Relaxed structures from a DFT study of gaseous Pd(PF3)3; name: tris(trifluorophosphine)palladium

They can include metastable forms and fragments. An ion may have rearranged or come apart. Learned potentials proposed many of the starting structures.

The neutral form of Pd(PF3)3 (9 F, 3 P and 1 Pd atoms, singlet), relaxed in ωB97X-D3(BJ):
13
pbc="F F F"
Pd 0.013 0.033 0
F 1.484 -1.722 2.439
P 1.709 -0.961 1.088
F 2.905 -0.062 1.545
F 2.515 -2.085 0.356
F -2.064 0.911 2.395
P -1.989 0.192 1.007
F -2.711 -1.144 1.383
F -3.21 0.909 0.336
F -0.494 0.047 -3.225
P 0.289 0.795 -2.096
F 1.691 0.828 -2.795
F -0.139 2.262 -2.433

The cation of Pd(PF3)3 (9 F, 3 P and 1 Pd atoms, charge +1, doublet), relaxed in ωB97X-D3(BJ):
13
pbc="F F F"
Pd -0.529 0.306 -0.312
F 0.913 -1.663 1.907
P 1.24 -0.716 0.737
F 2.27 0.228 1.378
F 2.136 -1.608 -0.141
F -1.469 0.449 2.829
P -2.043 0.082 1.448
F -2.546 -1.35 1.689
F -3.354 0.882 1.432
F 0.568 -0.368 -3.354
P 0.58 0.762 -2.313
F 2.091 1.021 -2.154
F 0.143 1.975 -3.148

The anion of Pd(PF3)3 (9 F, 3 P and 1 Pd atoms, charge -1, doublet), relaxed in ωB97X-D3(BJ):
13
pbc="F F F"
Pd -0.002 0.005 -0.009
F 1.691 -0.802 2.711
P 1.71 -0.75 1.121
F 3.157 -0.094 0.99
F 2.255 -2.244 0.956
F -2.141 -0.122 2.504
P -1.975 0.015 0.927
F -3.094 -1.075 0.583
F -2.978 1.246 0.763
F -0.798 0.436 -3.196
P 0.268 0.739 -2.048
F 1.551 0.349 -2.907
F 0.355 2.298 -2.395
